Relaxed structures from a DFT study of these cases:
- tricarbonyl(2,3-dimethylbutadiene)ruthenium adsorbed on a full inhibitor layer of ethanol (bound by EtOH → C2H5O* + ½ H2; 6.7 per nm²) on bare TiN(100)
- the reaction Ru(dmbd)(CO)3 → Ru(dmbd)(CO)2* + CO* (Ru(dmbd)(CO)3 = tricarbonyl(2,3-dimethylbutadiene)ruthenium) at a full inhibitor layer of ethanol (bound by EtOH → C2H5O* + ½ H2; 6.7 per nm²) on bare TiN(100)
- the reaction Ru(dmbd)(CO)3 → Ru(CO)3* + dmbd* (Ru(dmbd)(CO)3 = tricarbonyl(2,3-dimethylbutadiene)ruthenium) at a full inhibitor layer of ethanol (bound by EtOH → C2H5O* + ½ H2; 6.7 per nm²) on bare TiN(100)
- the reaction [C2H5O]* + Ru(dmbd)(CO)3 → [C2H5O]Ru(dmbd)(CO)2* + CO (Ru(dmbd)(CO)3 = tricarbonyl(2,3-dimethylbutadiene)ruthenium) at a full inhibitor layer of ethanol (bound by EtOH → C2H5O* + ½ H2; 6.7 per nm²) on bare TiN(100)
- tricarbonyl(2,3-dimethylbutadiene)ruthenium adsorbed on a full inhibitor layer of ethanol (bound by EtOH → C2H5O* + ½ H2; 6.7 per nm²), less one molecule per cell, on bare TiN(100)
- the reaction Ru(dmbd)(CO)3 → Ru(dmbd)(CO)2* + CO* (Ru(dmbd)(CO)3 = tricarbonyl(2,3-dimethylbutadiene)ruthenium) at a full inhibitor layer of ethanol (bound by EtOH → C2H5O* + ½ H2; 6.7 per nm²), less one molecule per cell, on bare TiN(100)
- the reaction Ru(dmbd)(CO)3 → Ru(CO)3* + dmbd* (Ru(dmbd)(CO)3 = tricarbonyl(2,3-dimethylbutadiene)ruthenium) at a full inhibitor layer of ethanol (bound by EtOH → C2H5O* + ½ H2; 6.7 per nm²), less one molecule per cell, on bare TiN(100)
- the reaction [C2H5O]* + Ru(dmbd)(CO)3 → [C2H5O]Ru(dmbd)(CO)2* + CO (Ru(dmbd)(CO)3 = tricarbonyl(2,3-dimethylbutadiene)ruthenium) at a full inhibitor layer of ethanol (bound by EtOH → C2H5O* + ½ H2; 6.7 per nm²), less one molecule per cell, on bare TiN(100)

They can include metastable forms and reference structures, such as a clean host or a free molecule. Learned potentials proposed many of the starting structures, and made any amorphous part.

A slab (C22H55N80O11Ti80), relaxed in r2SCAN+rVV10 with the first 80 atoms held:
248
Lattice="13.3585 0 0 0 13.3585 0 0 0 25" pbc="T T F"
N 0 0 6
N 6.679 0 6
Ti 4.676 0.668 6
Ti 11.355 0.668 6
N 2.672 1.336 6
N 9.351 1.336 6
Ti 0.668 2.004 6
Ti 7.347 2.004 6
N 5.343 2.672 6
N 12.023 2.672 6
Ti 3.34 3.34 6
Ti 10.019 3.34 6
N 1.336 4.008 6
N 8.015 4.008 6
Ti 6.011 4.676 6
Ti 12.691 4.676 6
N 4.008 5.343 6
N 10.687 5.343 6
Ti 2.004 6.011 6
Ti 8.683 6.011 6
N 0 6.679 6
N 6.679 6.679 6
Ti 4.676 7.347 6
Ti 11.355 7.347 6
N 2.672 8.015 6
N 9.351 8.015 6
Ti 0.668 8.683 6
Ti 7.347 8.683 6
N 5.343 9.351 6
N 12.023 9.351 6
Ti 3.34 10.019 6
Ti 10.019 10.019 6
N 1.336 10.687 6
N 8.015 10.687 6
Ti 6.011 11.355 6
Ti 12.691 11.355 6
N 4.008 12.023 6
N 10.687 12.023 6
Ti 2.004 12.691 6
Ti 8.683 12.691 6
Ti 0 0 8.112
Ti 6.679 0 8.112
N 4.676 0.668 8.112
N 11.355 0.668 8.112
Ti 2.672 1.336 8.112
Ti 9.351 1.336 8.112
N 0.668 2.004 8.112
N 7.347 2.004 8.112
Ti 5.343 2.672 8.112
Ti 12.023 2.672 8.112
N 3.34 3.34 8.112
N 10.019 3.34 8.112
Ti 1.336 4.008 8.112
Ti 8.015 4.008 8.112
N 6.011 4.676 8.112
N 12.691 4.676 8.112
Ti 4.008 5.343 8.112
Ti 10.687 5.343 8.112
N 2.004 6.011 8.112
N 8.683 6.011 8.112
Ti 0 6.679 8.112
Ti 6.679 6.679 8.112
N 4.676 7.347 8.112
N 11.355 7.347 8.112
Ti 2.672 8.015 8.112
Ti 9.351 8.015 8.112
N 0.668 8.683 8.112
N 7.347 8.683 8.112
Ti 5.343 9.351 8.112
Ti 12.023 9.351 8.112
N 3.34 10.019 8.112
N 10.019 10.019 8.112
Ti 1.336 10.687 8.112
Ti 8.015 10.687 8.112
N 6.011 11.355 8.112
N 12.691 11.355 8.112
Ti 4.008 12.023 8.112
Ti 10.687 12.023 8.112
N 2.004 12.691 8.112
N 8.683 12.691 8.112
Ti 4.676 0.64 10.22
Ti 11.355 0.71 10.222
N 9.348 1.334 10.246
Ti 0.674 2.003 10.216
Ti 7.356 2.008 10.235
N 5.347 2.674 10.246
Ti 3.341 3.333 10.222
Ti 10.019 3.365 10.228
N 1.333 4.021 10.236
Ti 12.652 4.642 10.213
Ti 6.019 4.711 10.226
Ti 2.044 6.041 10.216
Ti 8.676 5.98 10.232
N 0.003 6.668 10.235
Ti 4.672 7.319 10.224
Ti 11.354 7.363 10.223
N 9.346 8.005 10.238
Ti 0.668 8.684 10.218
Ti 7.348 8.683 10.231
N 5.344 9.351 10.245
Ti 3.335 10.007 10.222
Ti 10.013 10.021 10.226
N 1.339 10.698 10.23
Ti 12.679 11.315 10.217
Ti 6.02 11.382 10.223
N 10.681 12.034 10.237
Ti 2.04 12.721 10.209
Ti 8.644 12.664 10.215
N 0 13.349 10.234
N 6.676 0.007 10.266
N 2.677 1.342 10.255
N 12.021 2.67 10.264
N 8.013 4.003 10.269
N 4.012 5.337 10.268
N 10.684 5.351 10.266
N 6.683 6.685 10.267
N 2.675 8.021 10.257
N 12.02 9.347 10.256
N 8.011 10.68 10.261
N 4.011 12.015 10.265
Ti 13.35 0.014 12.206
Ti 9.357 1.335 12.237
Ti 5.341 2.67 12.215
Ti 1.335 3.994 12.21
Ti 13.356 6.7 12.205
Ti 9.362 8.027 12.217
Ti 5.345 9.35 12.216
Ti 1.326 10.679 12.207
Ti 10.689 12.005 12.21
N 4.663 0.682 12.313
N 11.352 0.65 12.342
N 0.669 2.002 12.288
N 7.341 2 12.302
N 3.332 3.33 12.308
N 10.031 3.33 12.3
N 6.019 4.663 12.308
N 12.706 4.68 12.311
N 1.99 6.015 12.325
N 8.681 6.016 12.311
N 4.672 7.362 12.318
N 11.365 7.363 12.312
N 0.662 8.687 12.305
N 7.35 8.687 12.311
N 3.332 10.008 12.3
N 10.026 10.017 12.323
N 6.017 11.339 12.306
N 12.693 11.367 12.339
N 1.986 12.69 12.314
N 8.691 12.694 12.326
Ti 10.71 5.33 12.535
Ti 3.989 5.353 12.536
Ti 3.985 12.028 12.527
Ti 2.667 1.342 12.562
Ti 12.039 2.666 12.576
Ti 8.013 4 12.595
Ti 6.694 6.681 12.586
Ti 2.671 8.03 12.574
Ti 12.03 9.357 12.576
Ti 8.009 10.685 12.589
Ti 6.682 13.352 12.565
O 3.991 11.83 14.344
O 6.605 0.082 14.371
O 2.509 1.294 14.385
O 12.117 2.649 14.373
O 8.06 3.871 14.385
O 4.014 5.161 14.356
O 10.712 5.504 14.363
O 6.66 6.786 14.385
O 2.541 8.008 14.397
O 12.155 9.453 14.408
O 8.092 10.589 14.393
H 10.051 2.029 14.666
H 4.394 3.184 14.73
H 10.289 7.487 14.668
H 4.418 9.853 14.684
H 8.438 1.233 14.879
H 0.621 0.773 14.993
H 13.356 4.935 14.963
H 12.961 11.242 15.007
H 1.148 3.57 15.111
H 5.712 4.325 15.125
H 1.955 6.178 15.073
H 0.685 7.431 15.06
H 0.699 9.847 15.074
H 1.852 12.839 15.057
C 1.678 0.55 15.236
H 4.838 0.686 15.199
H 6.158 1.873 15.242
C 4.622 4.18 15.152
H 9.044 6.331 15.209
C 10.127 6.505 15.151
H 8.394 8.757 15.246
H 9.802 9.83 15.222
C 4.565 10.844 15.155
H 5.646 11.028 15.231
C 9.17 1.924 15.306
C 1.755 7.236 15.269
H 6.154 8.517 15.347
C 13.015 10.169 15.254
C 5.917 0.805 15.358
H 4.942 7.223 15.387
C 8.714 9.802 15.374
C 6.017 7.43 15.452
C 12.462 3.119 15.64
C 8.555 3.292 15.556
C 0.28 4.069 15.561
H 9.306 3.968 15.983
H 11.596 3.637 16.07
H 9.526 1.486 16.243
H 12.694 2.259 16.284
H 7.73 3.213 16.28
H 11.835 6.694 16.445
H 2.833 10.625 16.408
C 10.754 6.56 16.53
C 3.903 10.816 16.518
H 3.026 4.046 16.594
C 4.102 4.221 16.576
H 0.572 4.418 16.555
C 6.31 0.345 16.749
C 1.955 0.881 16.689
C 2.062 7.556 16.718
C 12.652 9.958 16.71
C 6.586 6.969 16.782
C 8.355 10.29 16.763
H 7.368 0.528 16.94
H 2.999 0.67 16.925
H 1.763 1.935 16.896
H 6.532 5.882 16.861
H 7.631 7.266 16.887
H 3.115 7.364 16.928
H 1.85 8.6 16.949
H 7.279 10.212 16.936
H 11.633 10.303 16.901
H 8.644 11.336 16.883
H 6.127 12.635 16.863
H 4.304 5.191 17.033
H 12.712 8.902 16.974
H 4.032 11.77 17.031
H 10.561 5.642 17.09
H 10.348 7.401 17.099
H 4.331 10.023 17.137
H 4.587 3.446 17.177
H 1.323 0.275 17.344
H 1.459 6.926 17.378
H 13.333 10.517 17.358
H 5.725 0.88 17.502
H 8.869 9.694 17.522
H 6.022 7.408 17.609

A slab (C30H65N80O13RuTi80), relaxed in r2SCAN+rVV10 with the first 80 atoms held:
269
Lattice="13.3585 0 0 0 13.3585 0 0 0 30" pbc="T T F"
N 0 0 6
N 6.679 0 6
Ti 4.676 0.668 6
Ti 11.355 0.668 6
N 2.672 1.336 6
N 9.351 1.336 6
Ti 0.668 2.004 6
Ti 7.347 2.004 6
N 5.343 2.672 6
N 12.023 2.672 6
Ti 3.34 3.34 6
Ti 10.019 3.34 6
N 1.336 4.008 6
N 8.015 4.008 6
Ti 6.011 4.676 6
Ti 12.691 4.676 6
N 4.008 5.343 6
N 10.687 5.343 6
Ti 2.004 6.011 6
Ti 8.683 6.011 6
N 0 6.679 6
N 6.679 6.679 6
Ti 4.676 7.347 6
Ti 11.355 7.347 6
N 2.672 8.015 6
N 9.351 8.015 6
Ti 0.668 8.683 6
Ti 7.347 8.683 6
N 5.343 9.351 6
N 12.023 9.351 6
Ti 3.34 10.019 6
Ti 10.019 10.019 6
N 1.336 10.687 6
N 8.015 10.687 6
Ti 6.011 11.355 6
Ti 12.691 11.355 6
N 4.008 12.023 6
N 10.687 12.023 6
Ti 2.004 12.691 6
Ti 8.683 12.691 6
Ti 0 0 8.112
Ti 6.679 0 8.112
N 4.676 0.668 8.112
N 11.355 0.668 8.112
Ti 2.672 1.336 8.112
Ti 9.351 1.336 8.112
N 0.668 2.004 8.112
N 7.347 2.004 8.112
Ti 5.343 2.672 8.112
Ti 12.023 2.672 8.112
N 3.34 3.34 8.112
N 10.019 3.34 8.112
Ti 1.336 4.008 8.112
Ti 8.015 4.008 8.112
N 6.011 4.676 8.112
N 12.691 4.676 8.112
Ti 4.008 5.343 8.112
Ti 10.687 5.343 8.112
N 2.004 6.011 8.112
N 8.683 6.011 8.112
Ti 0 6.679 8.112
Ti 6.679 6.679 8.112
N 4.676 7.347 8.112
N 11.355 7.347 8.112
Ti 2.672 8.015 8.112
Ti 9.351 8.015 8.112
N 0.668 8.683 8.112
N 7.347 8.683 8.112
Ti 5.343 9.351 8.112
Ti 12.023 9.351 8.112
N 3.34 10.019 8.112
N 10.019 10.019 8.112
Ti 1.336 10.687 8.112
Ti 8.015 10.687 8.112
N 6.011 11.355 8.112
N 12.691 11.355 8.112
Ti 4.008 12.023 8.112
Ti 10.687 12.023 8.112
N 2.004 12.691 8.112
N 8.683 12.691 8.112
Ti 4.666 0.64 10.222
N 9.355 1.334 10.248
Ti 0.677 1.992 10.244
Ti 7.364 2.004 10.231
N 5.346 2.67 10.245
Ti 3.33 3.327 10.229
Ti 10.017 3.358 10.239
N 1.33 4.018 10.235
Ti 12.652 4.642 10.226
Ti 6.014 4.707 10.224
Ti 2.044 6.036 10.214
Ti 8.673 5.97 10.225
N 0.003 6.669 10.23
Ti 4.667 7.319 10.217
Ti 11.35 7.36 10.214
N 9.345 8.005 10.231
Ti 0.665 8.686 10.213
Ti 7.344 8.675 10.219
N 5.343 9.348 10.239
N 12.023 9.351 10.246
Ti 3.336 10.009 10.217
Ti 10.022 10.023 10.214
N 1.34 10.701 10.232
Ti 12.687 11.334 10.222
Ti 6.023 11.378 10.213
N 10.687 12.038 10.234
Ti 2.027 12.732 10.225
Ti 8.655 12.669 10.216
N -0.001 13.354 10.243
N 6.676 0.004 10.259
Ti 11.364 0.718 10.259
N 2.675 1.342 10.263
N 12.022 2.674 10.289
N 8.01 3.999 10.267
N 4.01 5.334 10.264
N 10.681 5.35 10.269
N 6.68 6.681 10.263
N 2.673 8.02 10.254
N 8.015 10.677 10.252
N 4.008 12.015 10.265
Ti 5.335 2.664 12.209
Ti 1.352 3.985 12.218
Ti 13.354 6.693 12.196
Ti 9.358 8.039 12.207
Ti 5.343 9.344 12.207
Ti 1.328 10.679 12.207
Ti 10.693 12.004 12.209
Ti 13.352 0.025 12.273
N 4.674 0.672 12.314
Ti 9.357 1.333 12.276
N 0.676 2.012 12.336
N 7.332 1.998 12.297
N 3.338 3.326 12.318
N 10.025 3.345 12.328
N 6.004 4.663 12.305
N 12.699 4.699 12.319
N 1.988 6.018 12.316
N 8.669 6.016 12.294
N 4.671 7.364 12.305
N 11.363 7.372 12.286
N 0.662 8.688 12.295
N 7.346 8.683 12.306
N 3.332 10.003 12.292
N 10.036 10.013 12.302
N 6.022 11.322 12.284
N 12.691 11.351 12.315
N 2.001 12.691 12.327
N 8.699 12.674 12.298
N 11.352 0.671 12.384
Ti 3.992 5.363 12.534
Ti 10.665 5.369 12.541
Ti 8.014 10.662 12.545
Ti 3.991 12.02 12.512
Ti 6.698 13.33 12.527
Ti 12.033 2.731 12.55
Ti 7.995 3.984 12.608
Ti 6.698 6.671 12.563
Ti 2.666 8.032 12.559
Ti 12.031 9.356 12.563
Ti 2.687 1.33 12.665
O 10.609 5.689 14.339
O 4.043 11.78 14.329
O 6.718 13.316 14.327
O 7.962 3.922 14.393
O 3.989 5.272 14.351
O 6.701 6.802 14.382
O 2.533 8.023 14.385
O 12.158 9.396 14.392
O 8.184 10.618 14.363
O 2.728 1.324 14.466
O 9.221 1.266 14.541
O 12.179 3.022 14.522
H 1.62 3.91 14.525
O 13.215 13.173 14.528
H 12.764 5.004 14.61
H 4.405 9.793 14.644
H 10.683 7.708 14.696
H 10.108 11.16 14.849
H 6.457 8.753 14.941
H 9.124 6.909 15.034
H 0.735 9.623 15.046
H 4.27 3.386 15.084
H 5.695 4.455 15.087
H 1.978 6.192 15.074
C 10.217 6.799 15.104
H 0.687 7.418 15.063
C 4.62 10.773 15.108
H 5.71 10.914 15.13
H 13.083 11.069 15.112
C 12.872 4.082 15.181
C 9.075 11.236 15.246
H 5.025 0.383 15.331
C 12.547 0.413 15.274
C 10.08 1.387 15.317
H 6.244 1.672 15.313
C 4.615 4.418 15.267
C 1.763 7.247 15.265
H 5.098 7.657 15.31
C 6.194 7.744 15.293
C 13.079 9.989 15.274
H 8.815 12.296 15.321
C 6.094 0.586 15.401
C 0.967 3.752 15.398
C 2.619 0.724 15.734
H 1.077 2.713 15.69
C 8.325 4.281 15.694
H 3.075 13.093 15.676
H 9.414 4.197 15.776
H 8.053 5.33 15.838
H 1.561 0.574 15.956
H 12.381 4.256 16.142
H 1.38 4.388 16.184
Ru 11.623 1.616 16.328
H 9.355 9.534 16.536
H 2.953 10.641 16.46
C 4.038 10.754 16.509
H 6.573 3.386 16.596
H 11.733 6.541 16.61
C 10.649 6.658 16.553
C 9.021 10.571 16.606
C 6.645 0.08 16.722
H 4.287 1.774 16.651
H 8.03 2.407 16.741
C 7.648 3.426 16.749
C 4.298 4.829 16.693
C 2.077 7.591 16.707
C 6.773 7.557 16.684
H 7.85 7.73 16.684
C 12.721 9.689 16.716
H 7.722 0.245 16.783
H 6.465 12.368 16.821
C 3.244 1.541 16.853
H 3.224 4.815 16.874
H 4.657 5.839 16.881
H 3.138 7.436 16.902
H 1.838 8.631 16.926
H 12.736 8.617 16.908
H 11.723 10.065 16.941
H 2.718 2.479 17.021
H 10.186 5.792 17.029
H 8 10.58 16.992
H 4.269 11.677 17.045
H 6.589 6.549 17.06
H 10.376 7.551 17.119
H 4.443 9.913 17.077
H 9.666 11.096 17.316
H 4.768 4.157 17.414
H 1.504 6.955 17.387
H 6.318 8.27 17.376
H 0.074 10.17 17.392
H 6.171 0.593 17.563
H 0.834 1.251 17.708
H 7.823 3.857 17.738
H 3.203 0.958 17.778
C 13.25 1.764 17.833
C 10.832 2.945 17.926
H 9.851 3.391 17.861
H 13.352 2.807 18.116
H 11.623 3.647 18.167
C 12.174 0.97 18.337
H 13.285 12.506 18.276
C 10.894 1.602 18.402
H 11.551 12.258 18.502
H 8.774 1.413 18.643
H 9.613 13.217 18.565
C 12.39 12.906 18.753
C 9.685 0.886 18.922
H 12.541 12.855 19.837
H 9.727 0.854 20.016
